Relaxed structures: Ti2AgAl3

One point defect at a time was put into Ti2AgAl3: Al vacancy; Ag vacancy; He interstitial. The perfect cell has 24 atoms. Its lattice was held, and the atoms relaxed.

Ti2AgAl3 (R-3m), spin-polarized, relaxed in PBEsol:
{"group": "R-3m", "cell": {"a": 5.181, "c": 12.338}, "sites": [["Ag", "3a", 0, 0, 0], ["Al", "9d", 0, 0.5, 0.5], ["Ti", "6c", 0, 0, 0.379]]}

A neutral Al vacancy in Ti2AgAl3 (R-3m), 24-atom cell, spin-polarized, relaxed in PBEsol:
{"group": "C2/m", "cell": {"a": 10.171, "b": 10.362, "c": 7.26, "beta": 91.53}, "sites": [["Ag", "4h", 0, 0.2515, 0.5], ["Ag", "4i", 0.2358, 0.5, 0.0132], ["Al", "2a", 0, 0, 0], ["Al", "4f", 0.25, 0.25, 0.5], ["Al", "8j", 0.1069, 0.3757, 0.7722], ["Al", "8j", 0.1255, 0.1251, 0.7488], ["Ti", "4i", 0.1316, 0.5, 0.3938], ["Ti", "4i", 0.1322, 0, 0.3743], ["Ti", "8j", 0.1278, 0.2379, 0.1232]]}

A neutral Al vacancy in Ti2AgAl3 (R-3m), 24-atom cell, spin-polarized, relaxed in r2SCAN (doubtful):
{"group": "C2/m", "cell": {"a": 10.204, "b": 10.464, "c": 7.308, "beta": 92.07}, "sites": [["Ag", "4h", 0, 0.2509, 0.5], ["Ag", "4i", 0.2362, 0.5, 0.0115], ["Al", "2a", 0, 0, 0], ["Al", "4f", 0.25, 0.25, 0.5], ["Al", "8j", 0.113, 0.3764, 0.765], ["Al", "8j", 0.1261, 0.1248, 0.7492], ["Ti", "4i", 0.1319, 0.5, 0.3929], ["Ti", "4i", 0.1324, 0, 0.3762], ["Ti", "8j", 0.1257, 0.2407, 0.1213]]}

A neutral Ag vacancy in Ti2AgAl3 (R-3m), 24-atom cell, spin-polarized, relaxed in PBEsol:
{"group": "R-3m", "cell": {"a": 10.362, "c": 12.338}, "sites": [["Ag", "9e", 0, 0.5, 0], ["Al", "18g", 0, 0.2501, 0.5], ["Al", "18h", 0.0831, 0.1662, 0.1466], ["Ti", "6c", 0, 0, 0.3758], ["Ti", "18h", 0.0104, 0.5052, 0.383]]}

A neutral Ag vacancy in Ti2AgAl3 (R-3m), 24-atom cell, spin-polarized, relaxed in r2SCAN (doubtful):
{"group": "R-3m", "cell": {"a": 10.464, "c": 12.335}, "sites": [["Ag", "9e", 0, 0.5, 0], ["Al", "18g", 0, 0.2506, 0.5], ["Al", "18h", 0.0829, 0.1658, 0.1493], ["Ti", "6c", 0, 0, 0.3784], ["Ti", "18h", 0.0086, 0.5043, 0.383]]}

A neutral He interstitial in Ti2AgAl3 (R-3m), 24-atom cell, spin-polarized, relaxed in PBEsol:
25
Lattice="5.1811 -2.9913 4.1125 0 -5.9826 -4.1125 5.1811 2.9913 -4.1125" pbc="T T T"
Al 3.835 -2.334 -6.162
Al 6.411 -2.339 -6.121
Ti 2.55 -4.6 -4.674
Ti 7.732 -4.584 -4.675
Ti 5.155 -0.088 -4.674
Ag 7.707 -1.572 -4.102
Ag 5.148 2.891 -4.082
Ti 5.112 -3.071 -3.507
Al 2.494 -3.129 -2.187
Al 3.854 -0.775 -2.187
Al 6.436 -5.33 -2.085
Al 7.731 -3.088 -2.085
Al 3.839 -5.328 -2.024
Al 1.271 -0.853 -2.017
Al 9.029 -0.87 -1.996
Al 6.43 -0.84 -2.024
Al 5.127 1.42 -2.008
Ti 5.267 -3.16 -0.581
He 3.746 -2.283 -0.22
Ag 7.698 -4.564 -0.028
Ag 5.11 -0.085 0.011
Ti 5.125 -6.066 0.567
Ti 7.713 -1.585 0.567
Ti 2.435 -1.525 0.713
Al 5.164 -1.582 2.117
